Relaxed surfaces of Rb2CuAs (Cmcm)

Miller indices refer to the conventional cell with roughly a = 10.7 Å, b = 7.8 Å, c = 6.2 Å. A slab's termination, or an adsorbate's site, needn't be the most stable one. Unless it was free, the lattice is the bulk crystal's, which may come from another functional.

A (100) slab (6 As, 6 Cu and 12 Rb atoms), relaxed in r2SCAN:
24
Lattice="6.151 0 0 0 7.6582 0 0 0 29.9983" pbc="T T F"
Rb 1.538 2.235 7.926
Rb 4.613 5.424 7.926
As 4.613 1.744 9.711
As 1.538 5.914 9.711
Cu 0 0 9.824
Cu 3.075 0 9.824
Rb 1.538 2.724 11.49
Rb 4.613 4.934 11.49
Rb 4.613 1.15 13.232
Rb 1.538 6.508 13.232
As 1.538 2.086 14.999
Cu 0 3.829 14.999
Cu 3.075 3.829 14.999
As 4.613 5.572 14.999
Rb 4.613 1.15 16.766
Rb 1.538 6.508 16.766
Rb 1.538 2.724 18.508
Rb 4.613 4.934 18.508
Cu 0 0 20.174
Cu 3.075 0 20.174
As 4.613 1.744 20.287
As 1.538 5.914 20.287
Rb 1.538 2.235 22.072
Rb 4.613 5.424 22.072

A (310) slab (8 As, 8 Cu and 16 Rb atoms), relaxed in r2SCAN with the first 16 atoms held:
32
Lattice="6.151 0 0 0 12.6444 0 0 0 30.9408" pbc="T T F"
As 4.613 4.731 13.141
Rb 4.613 8.415 13.389
Rb 4.613 12.627 13.383
Cu 0 3.147 13.87
Cu 3.075 3.147 13.87
Rb 1.538 6.311 14.357
Rb 1.538 10.523 14.351
As 1.538 1.562 14.599
As 4.613 10.418 16.342
Rb 4.613 1.457 16.59
Rb 4.613 5.669 16.584
Cu 0 8.834 17.071
Cu 3.075 8.834 17.071
Rb 1.538 3.566 17.551
Rb 1.538 11.998 17.558
As 1.538 7.249 17.8
Rb 1.538 10.546 8.16
As 4.613 11.569 9.945
Rb 4.613 7.154 10.063
Cu 3.149 10.037 10.852
Cu 6.078 10.037 10.852
Rb 1.538 0.626 11.088
Rb 1.538 4.721 11.278
As 1.538 8.424 11.373
As 4.613 3.556 19.568
Rb 4.613 7.259 19.663
Rb 4.613 11.354 19.853
Cu 0.073 1.943 20.089
Cu 3.002 1.943 20.089
Rb 1.538 4.826 20.878
As 1.538 0.411 20.996
Rb 4.613 1.434 22.781

A (110) slab (6 As, 6 Cu and 12 Rb atoms), relaxed in r2SCAN:
24
Lattice="6.151 0 0 0 6.5258 0 0 0 34.308" pbc="T T F"
Rb 4.613 0.33 8.406
Rb 1.538 4.749 9.69
As 4.613 3.334 9.787
Cu 0.034 2.107 10.992
Cu 3.042 2.107 10.992
Rb 4.613 5.684 12.239
As 1.538 0.934 12.307
Rb 1.538 4.18 13.889
Rb 4.613 1.974 14.193
As 4.613 5.129 15.777
Rb 1.538 0.499 16.008
Cu 0 4.065 17.154
Cu 3.075 4.065 17.154
Rb 4.613 1.104 18.3
As 1.538 3 18.531
Rb 1.538 6.155 20.115
Rb 4.613 3.949 20.419
As 4.613 0.669 22
Rb 1.538 2.445 22.069
Cu 3.109 6.022 23.316
Cu 6.117 6.022 23.316
As 1.538 4.795 24.521
Rb 4.613 3.38 24.617
Rb 1.538 1.273 25.902

A (100) slab (8 As, 8 Cu and 16 Rb atoms), relaxed in r2SCAN with the first 12 atoms held:
32
Lattice="6.151 0 0 0 7.6582 0 0 0 35.2826" pbc="T T F"
As 1.538 2.085 14.999
Cu 0 3.829 14.999
Cu 3.075 3.829 14.999
As 4.613 5.573 14.999
Rb 4.613 1.158 16.764
Rb 1.538 6.5 16.764
Rb 1.538 2.671 18.519
Rb 4.613 4.987 18.519
Cu 0 0 20.283
Cu 3.075 0 20.283
As 4.613 1.744 20.283
As 1.538 5.914 20.283
Rb 1.538 2.235 7.926
Rb 4.613 5.424 7.926
As 4.613 1.744 9.711
As 1.538 5.914 9.711
Cu 0 0 9.824
Cu 3.075 0 9.824
Rb 1.538 2.724 11.49
Rb 4.613 4.934 11.49
Rb 4.613 1.15 13.232
Rb 1.538 6.508 13.232
Rb 1.538 2.679 22.05
Rb 4.613 4.979 22.05
Rb 4.613 1.105 23.793
Rb 1.538 6.553 23.793
Cu 0 3.829 25.458
Cu 3.075 3.829 25.458
As 1.538 2.085 25.571
As 4.613 5.573 25.571
Rb 4.613 1.595 27.357
Rb 1.538 6.064 27.357
